Relaxed point defects in K2Mg2PAs (Pmna)

Each is one defect in a periodic cell, named by the atoms that it adds and removes. Nearby atoms may have rearranged, and its site needn't be the most stable one. Unless it was free, the lattice is the bulk crystal's, which may come from another functional.

One interstitial As atom (As9K16Mg16P8, charge +3), loosely relaxed in r2SCAN:
49
Lattice="6.3598 -7.6693 0 -6.3598 -7.6693 0 0 0 -12.7149" pbc="T T T"
Mg 1.548 -7.583 -12.71
As 1.519 -12.79 -12.552
Mg -1.542 -7.694 -12.59
P 0.141 -14.023 -11.258
As 3.229 -9.031 -11.152
K 0.031 -10.363 -11.112
As -3.15 -9.204 -11.117
P 0.009 -6.275 -11.087
K 3.184 -4.954 -11.098
K 0.076 -2.802 -11.138
K -2.605 -4.587 -10.536
Mg -4.637 -7.738 -9.48
Mg -1.56 -7.659 -9.49
Mg 1.588 -7.635 -9.511
Mg 4.677 -7.749 -9.42
K 0.011 -12.616 -7.98
P 3.186 -6.266 -7.954
As 0.005 -1.459 -7.976
K -3.151 -10.488 -7.889
As 0.008 -9.137 -7.927
P -3.183 -6.286 -7.931
K 0.065 -4.922 -7.907
K 3.118 -10.434 -7.777
Mg -1.636 -7.658 -6.357
Mg -4.745 -7.649 -6.352
Mg 4.722 -7.657 -6.345
Mg 1.611 -7.638 -6.341
K 0.034 -10.373 -4.866
As -0.013 -13.861 -4.804
As -0.052 -6.163 -4.758
K -3.199 -4.873 -4.799
K 3.124 -4.855 -4.825
K -0.061 -2.75 -4.767
P -3.203 -9.025 -4.706
P 3.145 -9.038 -4.748
Mg -1.527 -7.762 -3.271
Mg -4.904 -7.739 -3.226
Mg 4.72 -7.667 -3.209
Mg 1.574 -7.634 -3.182
K -0.479 -12.198 -2.097
K -3.254 -10.424 -1.632
K 3.075 -10.376 -1.592
P -0.067 -8.931 -1.574
As 3.161 -6.172 -1.583
K -0.022 -4.881 -1.557
P -0.041 -1.456 -1.637
As -3.382 -6.17 -1.423
Mg 4.761 -7.718 -0.139
Mg -4.811 -7.976 -0.023

One interstitial As atom (As9K16Mg16P8, charge -1), loosely relaxed in r2SCAN:
49
Lattice="6.3598 -7.6693 0 -6.3598 -7.6693 0 0 0 -12.7149" pbc="T T T"
Mg -4.789 -7.711 -12.658
Mg 4.794 -7.713 -12.658
Mg -1.569 -7.69 -12.478
Mg 1.576 -7.688 -12.476
K -3.217 -4.87 -11.152
K 3.238 -4.867 -11.152
P 0.002 -13.976 -11.088
K 0.003 -2.732 -11.066
As -3.237 -9.111 -10.956
As 3.245 -9.113 -10.955
P 0.003 -6.128 -11.013
K 0.006 -10.716 -10.492
Mg -4.783 -7.62 -9.478
Mg 4.79 -7.621 -9.477
Mg -1.608 -7.545 -9.465
Mg 1.616 -7.543 -9.464
K 0.006 -12.699 -7.916
K -3.231 -10.39 -7.868
K 3.23 -10.388 -7.867
As 0.005 -8.974 -7.896
P -3.221 -6.15 -7.918
P 3.225 -6.149 -7.917
K 0.006 -4.845 -7.923
As 0.002 -1.415 -7.887
Mg -4.755 -7.616 -6.333
Mg 4.759 -7.615 -6.333
Mg -1.644 -7.549 -6.337
Mg 1.65 -7.548 -6.336
K 0 -10.648 -5.303
P -3.246 -9.015 -4.851
P 3.251 -9.014 -4.85
As 0.001 -6.045 -4.782
As 0.001 -13.88 -4.715
K -0.002 -2.659 -4.734
K -3.206 -4.815 -4.649
K 3.216 -4.814 -4.646
Mg -1.582 -7.739 -3.32
Mg 1.58 -7.743 -3.32
Mg -4.753 -7.713 -3.154
Mg 4.755 -7.713 -3.154
P -0.005 -9.578 -2.69
K 0.005 -12.628 -1.553
K -3.008 -10.356 -1.573
K 3.006 -10.358 -1.576
P 0.003 -1.404 -1.562
As -3.071 -6.329 -1.538
As 3.073 -6.334 -1.538
K 0.005 -4.865 -1.521
As 0.007 -9.604 -0.437

One interstitial As atom (As9K16Mg16P8, charge -3), relaxed in r2SCAN:
49
Lattice="6.3598 -7.6693 0 -6.3598 -7.6693 0 0 0 -12.7149" pbc="T T T"
Mg 1.609 -7.752 -12.705
P -0.002 -14.081 -11.636
As 3.189 -9.205 -11.217
As -3.143 -9.094 -11.188
P 0.085 -6.268 -11.179
K -3.209 -4.94 -11.115
K 3.314 -4.937 -11.119
K -0.018 -2.613 -11.057
K 0.048 -10.603 -10.999
Mg -4.728 -7.306 -9.723
Mg -1.428 -7.661 -9.545
Mg 1.736 -7.686 -9.548
Mg 5.198 -6.931 -9.326
As 0.602 -12.718 -8.745
K 3.035 -10.644 -8.056
K -3.421 -9.975 -8.002
K 0.05 -4.984 -7.983
As -0.055 -1.371 -8.016
As 0.131 -9.057 -7.941
P -2.796 -6.402 -7.894
P 3.08 -6.208 -7.9
Mg -5.148 -6.769 -6.977
K -1.291 -11.735 -6.831
Mg 4.692 -7.687 -6.407
Mg 1.626 -7.649 -6.365
Mg -1.515 -7.78 -6.305
K 0.112 -2.665 -4.974
K -3.07 -4.966 -4.931
P 3.209 -9.087 -4.765
As -0.011 -13.906 -4.687
P -2.941 -9.305 -4.694
As 0.048 -6.215 -4.704
K 0.278 -10.411 -4.639
K 3.076 -4.972 -4.614
Mg -4.663 -7.829 -3.367
Mg -1.514 -7.791 -3.187
Mg 4.826 -7.779 -3.195
Mg 1.634 -7.704 -3.153
P 0.06 -1.623 -1.786
As -3.121 -6.268 -1.699
K 0.038 -12.597 -1.641
K -3.092 -10.467 -1.6
K 3.211 -10.497 -1.646
P 0.071 -9.121 -1.595
As 3.206 -6.257 -1.609
K 0.045 -4.948 -1.562
Mg -4.79 -7.78 -0.222
Mg 4.794 -7.837 -0.116
Mg -1.496 -7.69 -0.019

One interstitial As atom (As9K16Mg16P8, charge +2, atomic moments summing to 0.5 μB), loosely relaxed in r2SCAN:
49
Lattice="6.3598 -7.6693 0 -6.3598 -7.6693 0 0 0 -12.7149" pbc="T T T"
Mg -4.816 -7.761 -12.698
Mg -1.6 -7.644 -12.569
Mg 1.546 -7.388 -12.634
As 2.999 -9.183 -11.216
P -0.065 -14.069 -11.118
As -3.2 -9.187 -11.1
K -3.285 -4.968 -11.135
K -0.036 -2.807 -11.14
P -0.051 -6.228 -11.039
K 3.17 -4.923 -11.042
K -0.292 -10.647 -10.809
Mg -4.794 -7.717 -9.521
Mg -1.649 -7.676 -9.48
Mg 1.472 -7.636 -9.473
Mg 4.816 -7.598 -9.447
P -3.227 -6.306 -7.951
P 3.148 -6.331 -7.98
K 0.006 -12.638 -7.892
K -3.221 -10.495 -7.884
K 3.141 -10.469 -7.902
As -0.027 -9.17 -7.893
K -0.048 -4.939 -7.934
As -0.053 -1.525 -7.943
Mg -4.762 -7.702 -6.362
Mg -1.64 -7.694 -6.351
Mg 1.603 -7.693 -6.334
Mg 4.718 -7.696 -6.343
K -3.279 -4.952 -4.974
As -0.008 -13.882 -4.775
P 3.168 -9.062 -4.765
K 3.203 -4.889 -4.78
K 0.098 -2.743 -4.819
K -0.007 -10.408 -4.703
P -3.169 -9.077 -4.744
As -0.001 -6.204 -4.714
Mg -1.669 -7.592 -3.255
Mg -4.776 -7.71 -3.179
Mg 1.691 -7.673 -3.157
Mg 4.787 -7.686 -3.187
K -2.377 -3.285 -2.398
K -3.175 -10.384 -1.597
As 3.203 -6.154 -1.555
P 0.02 -1.414 -1.615
K 0.035 -12.652 -1.542
As -3.142 -6.324 -1.536
K 0.135 -4.916 -1.506
P 0.072 -8.989 -1.414
As 1.791 -10.16 -0.419
Mg 4.79 -7.716 -0.079

One interstitial As atom (As9K16Mg16P8, charge -2, atomic moments summing to 0.5 μB), relaxed in r2SCAN:
49
Lattice="6.3598 -7.6693 0 -6.3598 -7.6693 0 0 0 -12.7149" pbc="T T T"
Mg 1.64 -7.676 -12.682
P 0.047 -14.029 -11.562
As -3.122 -9.109 -11.18
K 0.074 -10.459 -11.065
As 3.263 -9.095 -11.13
P 0.077 -6.247 -11.147
K -3.212 -4.942 -11.101
K 0.015 -2.726 -11.115
K 3.408 -4.916 -11.038
Mg -4.723 -7.486 -9.719
Mg -1.459 -7.652 -9.533
Mg 1.676 -7.644 -9.514
Mg 4.968 -7.332 -9.466
As 0.415 -12.895 -9.108
K 2.962 -10.675 -8.072
K 0.034 -4.974 -7.951
As -0.043 -1.443 -8.024
K -3.399 -10.034 -7.947
As 0.092 -9.072 -7.927
P -2.862 -6.375 -7.898
P 3.082 -6.245 -7.883
Mg -5.188 -6.821 -7.048
K -1.189 -11.801 -6.933
Mg 4.68 -7.714 -6.414
Mg -1.553 -7.759 -6.286
Mg 1.616 -7.662 -6.34
K -3.06 -4.947 -4.88
K 0.122 -2.649 -4.926
As 0.016 -13.884 -4.756
P -2.945 -9.278 -4.668
P 3.216 -9.087 -4.749
As 0.053 -6.203 -4.702
K 0.222 -10.372 -4.59
K 3.095 -4.947 -4.644
Mg -4.646 -7.789 -3.36
Mg -1.499 -7.765 -3.165
Mg 4.833 -7.737 -3.208
Mg 1.651 -7.678 -3.141
K 0.065 -12.584 -1.652
As -3.105 -6.236 -1.674
P 0.066 -1.532 -1.742
K -3.076 -10.454 -1.591
K 3.228 -10.448 -1.615
P 0.106 -9.083 -1.558
As 3.236 -6.217 -1.601
K 0.062 -4.909 -1.572
Mg -4.737 -7.752 -0.193
Mg 4.826 -7.775 -0.107
Mg -1.475 -7.659 -0.008

One interstitial Mg atom (As8K16Mg17P8, charge +1, atomic moments summing to 0.4 μB), relaxed in r2SCAN:
49
Lattice="6.3598 -7.6693 0 -6.3598 -7.6693 0 0 0 -12.7149" pbc="T T T"
Mg -1.52 -7.712 -12.698
Mg 1.562 -7.648 -12.694
K -1.164 -11.356 -12.414
P 0.029 -14.037 -11.097
As -3.165 -9.173 -11.14
P 0.011 -6.283 -11.079
K -3.246 -4.929 -11.105
K -0.04 -2.736 -11.144
As 3.166 -9.076 -11.043
K 2.953 -4.931 -10.909
Mg 0.728 -9.866 -10.361
Mg -1.578 -7.655 -9.551
Mg -4.738 -7.694 -9.532
Mg 4.82 -7.62 -9.471
Mg 1.673 -7.412 -9.397
K 0.064 -12.578 -8.043
P -3.136 -6.281 -7.974
K -3.103 -10.415 -7.907
As 0.111 -9.071 -7.916
P 3.26 -6.172 -7.884
K -0.024 -4.87 -7.917
As 0.029 -1.477 -7.916
K 3.259 -10.439 -7.828
Mg -4.693 -7.649 -6.379
Mg -1.595 -7.594 -6.345
Mg 1.714 -7.574 -6.29
Mg 4.805 -7.635 -6.332
As 0.063 -13.821 -4.816
K 0.054 -10.328 -4.774
P -3.12 -9.026 -4.781
As 0.043 -6.137 -4.768
K -3.117 -4.85 -4.785
K 3.255 -4.819 -4.789
P 3.228 -8.996 -4.722
K 0.021 -2.691 -4.734
Mg -4.716 -7.656 -3.221
Mg -1.538 -7.651 -3.18
Mg 1.64 -7.61 -3.154
Mg 4.807 -7.612 -3.171
K 0.309 -12.598 -1.889
K -3.35 -10.328 -1.782
K 3.222 -10.349 -1.567
P 0.058 -9.035 -1.625
As -3.116 -6.204 -1.568
P 0.005 -1.342 -1.613
As 3.227 -6.09 -1.518
K -0.007 -4.868 -1.536
Mg -4.775 -7.674 -0.005
Mg 4.837 -7.596 -0.002

P in place of one K atom (As8K15Mg16P9, charge +2), loosely relaxed in r2SCAN:
48
Lattice="6.3598 -7.6693 0 -6.3598 -7.6693 0 0 0 -12.7149" pbc="T T T"
K -3.651 -4.75 -11.174
K 0.017 -2.828 -11.168
P 0.075 -14.204 -11.133
As 3.27 -9.236 -11.14
P -0.059 -6.819 -11.057
K 3.571 -4.94 -11.144
As -2.951 -9.193 -11.009
P -0.5 -9.096 -10.587
Mg 4.848 -7.795 -9.544
Mg 1.825 -7.737 -9.537
Mg -4.801 -7.689 -9.439
Mg -1.856 -7.321 -9.359
K -0.039 -12.563 -8.131
As -0.119 -9.115 -8.142
P 3.246 -6.304 -8.009
K 0.098 -4.934 -7.952
K 3.223 -10.491 -7.912
P -3.326 -6.137 -7.872
As 0.047 -1.565 -7.921
K -3.192 -10.528 -7.848
Mg 4.784 -7.685 -6.367
Mg 1.724 -7.582 -6.363
Mg -4.792 -7.681 -6.319
Mg -1.728 -7.576 -6.343
As 0.011 -6.215 -4.874
As -0.014 -13.858 -4.771
K -0.007 -10.426 -4.793
P -3.171 -9.068 -4.811
P 3.177 -9.06 -4.819
K 3.226 -4.896 -4.758
K -3.227 -4.846 -4.764
K -0.004 -2.763 -4.75
Mg -1.582 -7.703 -3.266
Mg -4.766 -7.687 -3.211
Mg 1.6 -7.708 -3.224
Mg 4.787 -7.677 -3.183
K -3.15 -10.48 -1.711
K 3.223 -10.462 -1.7
P -0.01 -9.101 -1.734
As -3.159 -6.208 -1.599
K 0.045 -4.975 -1.633
P 0.066 -1.48 -1.624
As 3.165 -6.279 -1.536
K -0.011 -12.467 -1.399
Mg -1.581 -7.763 -0.216
Mg 1.607 -7.958 -0.065
Mg -4.789 -7.673 -0.109
Mg 4.835 -7.788 -0.031

P in place of one K atom (As8K15Mg16P9, charge -2), loosely relaxed in r2SCAN:
48
Lattice="6.3598 -7.6693 0 -6.3598 -7.6693 0 0 0 -12.7149" pbc="T T T"
P 0.122 -14.058 -11.306
P 0.007 -6.259 -11.212
K -3.153 -4.945 -11.173
As -3.113 -9.183 -11.128
As 3.228 -9.14 -11.134
K 0.023 -2.72 -11.087
K 3.217 -4.961 -11.033
K -0.091 -10.952 -10.356
Mg 1.578 -7.651 -9.656
Mg -1.559 -7.606 -9.571
Mg -4.759 -7.572 -9.532
Mg 4.931 -7.384 -9.465
P -1.464 -12.951 -7.95
P -3.141 -6.208 -7.992
P 2.874 -6.24 -7.995
K -0.06 -4.916 -7.998
K 3.151 -10.352 -7.923
K -3.167 -10.33 -7.924
As 0.052 -8.905 -7.926
As 0.013 -1.443 -7.941
Mg -1.6 -7.564 -6.365
Mg -4.744 -7.529 -6.395
Mg 4.894 -7.385 -6.441
Mg 1.621 -7.607 -6.282
K -0.096 -10.648 -5.22
K 3.253 -4.878 -4.932
P -3.126 -9.027 -4.803
P 3.248 -8.98 -4.798
K -3.162 -4.849 -4.764
K 0.03 -2.64 -4.819
As 0.011 -6.102 -4.72
As 0.124 -13.887 -4.594
Mg -4.697 -7.726 -3.155
Mg -1.523 -7.707 -3.209
Mg 1.627 -7.693 -3.199
Mg 4.839 -7.683 -3.174
K -3.093 -10.461 -1.651
K 3.208 -10.411 -1.65
P 0.055 -9.107 -1.668
As -3.101 -6.247 -1.579
As 3.226 -6.221 -1.574
K 0.053 -4.92 -1.558
P 0.054 -1.518 -1.627
K 0.085 -12.525 -1.517
Mg -4.723 -7.772 -0.055
Mg -1.484 -7.764 -0.014
Mg 1.582 -7.751 -0.023
Mg 4.863 -7.729 -0.028

P in place of one K atom (As8K15Mg16P9, charge -4), relaxed in r2SCAN:
48
Lattice="6.3598 -7.6693 0 -6.3598 -7.6693 0 0 0 -12.7149" pbc="T T T"
P 0.002 -14.033 -11.442
As -3.125 -9.209 -11.161
As 3.138 -9.201 -11.158
P -0.001 -6.289 -11.211
K -3.102 -4.964 -11.16
K 3.119 -4.969 -11.155
K 0.004 -2.581 -10.947
K -0.003 -10.926 -10.439
Mg -1.567 -7.669 -9.562
Mg 1.56 -7.67 -9.563
Mg 4.966 -7.06 -9.327
Mg -4.977 -7.038 -9.321
P -2.898 -6.204 -7.989
P 2.891 -6.215 -7.992
K 0.005 -4.95 -7.99
P -0.015 -12.957 -7.908
K -3.029 -10.493 -7.936
K 3.042 -10.479 -7.935
As -0.003 -8.996 -7.936
As 0.005 -1.393 -7.946
Mg -4.944 -7.083 -6.567
Mg 4.934 -7.103 -6.564
Mg -1.607 -7.643 -6.373
Mg 1.602 -7.644 -6.374
K -0.004 -10.769 -5.353
K 0.005 -2.548 -4.942
P -3.142 -9.063 -4.774
P 3.161 -9.052 -4.781
K -3.147 -4.879 -4.773
K 3.165 -4.887 -4.78
As 0.001 -6.14 -4.722
As 0.004 -13.903 -4.418
Mg -4.748 -7.785 -3.156
Mg -1.555 -7.768 -3.222
Mg 1.565 -7.766 -3.225
Mg 4.76 -7.784 -3.153
P 0.007 -9.143 -1.657
K -3.14 -10.472 -1.644
K 3.139 -10.47 -1.644
As -3.137 -6.286 -1.579
As 3.144 -6.284 -1.58
K 0.007 -4.976 -1.559
P 0.004 -1.627 -1.614
K 0.01 -12.517 -1.512
Mg -4.777 -7.803 -0.033
Mg -1.519 -7.809 -0.004
Mg 1.526 -7.806 -0.002
Mg 4.786 -7.802 -0.037

P in place of one K atom (As8K15Mg16P9, charge +1, atomic moments summing to 0.5 μB), relaxed in r2SCAN:
48
Lattice="6.3598 -7.6693 0 -6.3598 -7.6693 0 0 0 -12.7149" pbc="T T T"
K -3.57 -4.818 -11.161
K 3.562 -4.826 -11.161
K -0.002 -2.878 -11.196
P 0 -14.069 -11.144
As -3.317 -9.214 -11.148
As 3.322 -9.215 -11.148
P -0.002 -6.802 -11.004
P -0.005 -9.06 -10.416
Mg -4.868 -7.734 -9.552
Mg 4.868 -7.734 -9.552
Mg -1.936 -7.638 -9.522
Mg 1.935 -7.643 -9.522
K 0 -12.551 -8.145
As 0.003 -9.113 -8.02
P -3.279 -6.243 -7.967
P 3.274 -6.244 -7.967
K 0.005 -5.004 -8.019
K -3.219 -10.509 -7.917
K 3.215 -10.508 -7.916
As 0.001 -1.561 -7.917
Mg -4.784 -7.679 -6.363
Mg 4.784 -7.678 -6.364
Mg -1.709 -7.584 -6.368
Mg 1.71 -7.583 -6.367
As -0.001 -6.199 -4.858
As -0.001 -13.839 -4.79
K -0.004 -10.416 -4.772
P -3.17 -9.051 -4.812
P 3.175 -9.05 -4.811
K -3.214 -4.872 -4.776
K 3.22 -4.871 -4.774
K -0.003 -2.751 -4.753
Mg -4.777 -7.661 -3.193
Mg -1.592 -7.695 -3.219
Mg 1.591 -7.696 -3.219
Mg 4.778 -7.661 -3.192
K -3.227 -10.452 -1.693
K 3.221 -10.452 -1.694
P 0.001 -9.095 -1.708
P 0.002 -1.447 -1.663
As -3.153 -6.238 -1.557
As 3.149 -6.24 -1.557
K 0.002 -5.008 -1.588
K 0.002 -12.444 -1.372
Mg -1.617 -7.914 -0.058
Mg 1.616 -7.917 -0.056
Mg -4.832 -7.724 -0.04
Mg 4.833 -7.723 -0.041

P in place of one K atom (As8K15Mg16P9, charge -1, atomic moments summing to 0.4 μB), relaxed in r2SCAN:
48
Lattice="6.3598 -7.6693 0 -6.3598 -7.6693 0 0 0 -12.7149" pbc="T T T"
P 0.061 -14.031 -11.242
P 0.024 -6.255 -11.182
As -3.127 -9.16 -11.13
As 3.216 -9.144 -11.123
K 3.239 -4.955 -11.092
K -3.158 -4.946 -11.15
K 0.044 -2.758 -11.119
K -0.046 -10.775 -10.572
Mg 1.577 -7.664 -9.637
Mg -1.567 -7.603 -9.558
Mg -4.772 -7.578 -9.515
Mg 4.902 -7.598 -9.508
P -1.329 -13.066 -7.999
P -3.146 -6.227 -7.99
P 2.995 -6.209 -7.987
K -0.045 -4.925 -7.995
K 3.077 -10.467 -7.916
K -3.093 -10.376 -7.918
As 0.064 -8.921 -7.919
As 0.031 -1.521 -7.941
Mg -1.605 -7.566 -6.366
Mg 4.873 -7.558 -6.43
Mg -4.745 -7.549 -6.411
Mg 1.632 -7.625 -6.288
K -0.019 -10.496 -5.022
K 3.259 -4.852 -4.851
P -3.139 -9.007 -4.792
P 3.235 -8.995 -4.796
K -3.165 -4.853 -4.789
K 0.047 -2.675 -4.795
As 0.061 -13.852 -4.682
As 0.032 -6.11 -4.743
Mg -4.719 -7.685 -3.177
Mg -1.539 -7.677 -3.201
Mg 1.623 -7.669 -3.19
Mg 4.818 -7.666 -3.183
P 0.043 -9.086 -1.656
K -3.122 -10.416 -1.643
K 3.202 -10.401 -1.642
As -3.126 -6.21 -1.578
As 3.214 -6.201 -1.576
K 0.041 -4.894 -1.56
P 0.04 -1.456 -1.633
K 0.052 -12.522 -1.526
Mg -4.744 -7.733 -0.037
Mg -1.498 -7.735 -0.007
Mg 1.575 -7.723 -0.02
Mg 4.843 -7.712 -0.032

P in place of one K atom (As8K15Mg16P9, charge -3, atomic moments summing to 0.5 μB), relaxed in r2SCAN:
48
Lattice="6.3598 -7.6693 0 -6.3598 -7.6693 0 0 0 -12.7149" pbc="T T T"
Mg -1.525 -7.777 -12.711
Mg 1.535 -7.772 -12.712
P 0 -14.035 -11.426
P -0.001 -6.249 -11.192
K -3.169 -4.952 -11.163
K 3.189 -4.956 -11.157
As -3.152 -9.159 -11.119
As 3.166 -9.154 -11.118
K 0.006 -2.675 -11.013
K -0.005 -10.879 -10.444
Mg -1.595 -7.605 -9.567
Mg 1.585 -7.607 -9.572
Mg 4.931 -7.291 -9.418
Mg -4.965 -7.243 -9.394
P -3.047 -6.167 -7.973
P 3.036 -6.175 -7.986
K 0.005 -4.958 -7.986
P -0.051 -13.036 -7.942
K -3.054 -10.431 -7.929
K 3.06 -10.425 -7.928
As 0 -8.894 -7.94
As 0.005 -1.498 -7.948
Mg -4.913 -7.293 -6.495
Mg 4.925 -7.276 -6.51
Mg -1.627 -7.585 -6.358
Mg 1.633 -7.588 -6.36
K -0.007 -10.714 -5.335
K 0.001 -2.616 -4.886
P -3.164 -9.027 -4.803
P 3.182 -9.02 -4.807
K -3.185 -4.877 -4.764
K 3.207 -4.88 -4.78
As 0.004 -6.116 -4.733
As 0.013 -13.906 -4.456
Mg 4.774 -7.766 -3.153
Mg -1.559 -7.743 -3.22
Mg 1.573 -7.741 -3.223
Mg -4.757 -7.769 -3.147
K -3.14 -10.455 -1.634
K 3.144 -10.452 -1.635
P 0.009 -9.121 -1.648
As -3.14 -6.274 -1.579
As 3.152 -6.273 -1.583
K 0.009 -4.966 -1.562
P 0.006 -1.617 -1.617
K 0.011 -12.515 -1.526
Mg 4.8 -7.787 -0.052
Mg -4.789 -7.788 -0.043

P in place of one Mg atom (As8K16Mg15P9, charge +1), relaxed in r2SCAN:
48
Lattice="6.3598 -7.6693 0 -6.3598 -7.6693 0 0 0 -12.7149" pbc="T T T"
Mg -1.573 -7.69 -12.693
P 0.08 -14.093 -11.246
K 0.023 -10.475 -11.164
As 3.173 -9.179 -11.16
K 0.031 -2.771 -11.152
As -3.114 -9.233 -11.082
P -0.007 -6.292 -11.109
K -3.16 -4.988 -11.107
K 3.152 -4.962 -11.088
Mg 4.749 -7.765 -9.526
Mg -4.705 -7.745 -9.525
Mg -1.559 -7.683 -9.514
Mg 1.588 -7.684 -9.539
K 0.024 -12.636 -7.984
P -3.181 -6.293 -7.974
P 3.21 -6.311 -7.994
K 0.011 -4.95 -7.982
K -3.153 -10.492 -7.89
K 3.174 -10.479 -7.913
As 0.025 -9.166 -7.919
As 0.014 -1.498 -7.94
Mg -4.727 -7.668 -6.369
Mg -1.617 -7.668 -6.358
Mg 1.638 -7.67 -6.355
Mg 4.752 -7.669 -6.365
As 0.004 -13.834 -4.794
As -0.005 -6.168 -4.774
K -3.168 -4.857 -4.83
K 3.172 -4.853 -4.805
K 0 -10.388 -4.74
P -3.187 -9.045 -4.748
P 3.206 -9.031 -4.728
K 0.009 -2.702 -4.747
Mg -1.581 -7.683 -3.188
Mg 1.579 -7.654 -3.178
Mg -4.741 -7.609 -3.229
Mg 4.733 -7.572 -3.207
K -0.004 -12.544 -1.587
K 3.134 -10.381 -1.627
K -3.199 -10.335 -1.576
P -0.009 -9.044 -1.604
As -3.202 -6.167 -1.567
As 3.157 -6.147 -1.567
K -0.001 -4.879 -1.54
P 0.036 -1.239 -1.537
P -4.973 -7.68 -0.036
Mg 1.525 -7.664 0
Mg 4.69 -7.663 -0.015

P in place of one Mg atom (As8K16Mg15P9, charge +2, atomic moments summing to 0.5 μB), relaxed in r2SCAN:
48
Lattice="6.3598 -7.6693 0 -6.3598 -7.6693 0 0 0 -12.7149" pbc="T T T"
Mg -1.513 -7.684 -12.702
P 0.175 -14.107 -11.308
K 0.03 -10.471 -11.176
As 3.182 -9.175 -11.164
As -3.245 -9.128 -11.213
P -0.003 -6.289 -11.119
K -3.14 -4.951 -11.065
K 3.115 -4.941 -11.096
K -0.006 -2.792 -11.127
Mg 4.744 -7.788 -9.517
Mg -4.731 -7.711 -9.484
Mg 1.589 -7.684 -9.546
Mg -1.569 -7.627 -9.519
K 0.018 -12.622 -7.965
As -0.008 -9.16 -7.952
P -3.188 -6.287 -7.97
P 3.215 -6.305 -8.002
K 0.012 -4.948 -7.969
K -3.171 -10.484 -7.891
K 3.168 -10.477 -7.907
As 0.018 -1.497 -7.941
Mg -4.731 -7.668 -6.366
Mg -1.627 -7.669 -6.36
Mg 1.632 -7.671 -6.357
Mg 4.754 -7.669 -6.363
As 0.011 -13.837 -4.787
K 0.005 -10.393 -4.754
P -3.19 -9.051 -4.751
As -0.03 -6.177 -4.75
K -3.177 -4.857 -4.844
K 3.17 -4.857 -4.812
K 0.006 -2.714 -4.761
P 3.214 -9.034 -4.719
Mg -4.753 -7.636 -3.256
Mg -1.578 -7.735 -3.193
Mg 1.585 -7.654 -3.172
Mg 4.737 -7.553 -3.208
K -0.027 -12.531 -1.607
K -3.169 -10.378 -1.628
K 3.104 -10.4 -1.62
P -0.002 -9.048 -1.597
As 3.172 -6.157 -1.56
As -3.308 -6.259 -1.451
K 0.019 -4.877 -1.532
P 0.143 -1.231 -1.455
P -4.881 -7.679 -0.022
Mg 1.549 -7.667 -0.001
Mg 4.708 -7.666 -0.01

As in place of one K atom (As9K15Mg16P8, charge +2), loosely relaxed in r2SCAN:
48
Lattice="6.3598 -7.6693 0 -6.3598 -7.6693 0 0 0 -12.7149" pbc="T T T"
K -3.616 -4.781 -11.164
K 0.005 -2.815 -11.172
P 0.064 -14.201 -11.13
As -3.006 -9.205 -11.055
As 3.225 -9.223 -11.133
P -0.035 -6.758 -11.076
K 3.542 -4.947 -11.142
As -0.386 -9.228 -10.67
Mg 4.834 -7.783 -9.534
Mg -4.799 -7.702 -9.45
Mg 1.811 -7.689 -9.511
Mg -1.822 -7.396 -9.384
K -0.028 -12.578 -8.108
As -0.076 -9.135 -8.088
P 3.249 -6.288 -7.99
K -3.183 -10.526 -7.859
K 3.205 -10.497 -7.909
P -3.299 -6.173 -7.894
K 0.073 -4.937 -7.944
As 0.036 -1.563 -7.922
Mg 4.781 -7.686 -6.359
Mg 1.719 -7.596 -6.36
Mg -4.787 -7.686 -6.324
Mg -1.72 -7.596 -6.343
As 0.005 -6.219 -4.87
As -0.009 -13.859 -4.777
K -0.008 -10.431 -4.772
P -3.175 -9.065 -4.802
P 3.178 -9.063 -4.808
K 3.227 -4.889 -4.769
K -3.224 -4.85 -4.775
K -0.003 -2.764 -4.744
Mg -1.592 -7.692 -3.255
Mg -4.775 -7.684 -3.207
Mg 1.603 -7.696 -3.226
Mg 4.789 -7.678 -3.186
K -3.151 -10.467 -1.701
K 3.208 -10.455 -1.693
P -0.011 -9.077 -1.708
As 3.177 -6.256 -1.552
As -3.176 -6.194 -1.601
K 0.037 -4.954 -1.641
P 0.05 -1.48 -1.623
K -0.009 -12.467 -1.395
Mg -1.599 -7.724 -0.2
Mg 1.622 -7.886 -0.084
Mg -4.796 -7.688 -0.104
Mg 4.829 -7.777 -0.036

As in place of one K atom (As9K15Mg16P8, charge -2), loosely relaxed in r2SCAN:
48
Lattice="6.3598 -7.6693 0 -6.3598 -7.6693 0 0 0 -12.7149" pbc="T T T"
P 0.103 -14.056 -11.311
P 0.013 -6.257 -11.204
K -3.16 -4.953 -11.166
As -3.121 -9.167 -11.128
As 3.22 -9.153 -11.14
K 0.024 -2.727 -11.09
K 3.237 -4.952 -11.032
K -0.075 -10.858 -10.498
Mg 1.581 -7.654 -9.653
Mg -1.561 -7.604 -9.566
Mg -4.78 -7.55 -9.526
Mg 4.911 -7.42 -9.475
P 2.917 -6.282 -7.989
P -3.138 -6.213 -7.987
K -0.033 -4.929 -7.994
As -1.346 -12.857 -7.946
K 3.135 -10.376 -7.923
K -3.178 -10.287 -7.926
As 0.055 -8.913 -7.931
As 0.009 -1.455 -7.942
Mg -1.599 -7.571 -6.363
Mg -4.76 -7.518 -6.396
Mg 4.876 -7.421 -6.431
Mg 1.622 -7.621 -6.28
K -0.091 -10.628 -5.185
K 3.261 -4.872 -4.918
P -3.131 -9.022 -4.797
P 3.24 -9 -4.787
K -3.167 -4.858 -4.765
K 0.034 -2.65 -4.815
As 0.016 -6.11 -4.724
As 0.111 -13.902 -4.584
Mg -4.702 -7.73 -3.15
Mg -1.528 -7.706 -3.206
Mg 1.624 -7.699 -3.195
Mg 4.834 -7.698 -3.167
P 0.047 -9.108 -1.655
K -3.103 -10.458 -1.645
K 3.204 -10.419 -1.645
As -3.104 -6.241 -1.579
As 3.221 -6.225 -1.576
K 0.052 -4.922 -1.559
P 0.051 -1.527 -1.623
K 0.076 -12.535 -1.528
Mg -4.732 -7.766 -0.053
Mg -1.492 -7.752 -0.011
Mg 1.582 -7.745 -0.021
Mg 4.858 -7.735 -0.031
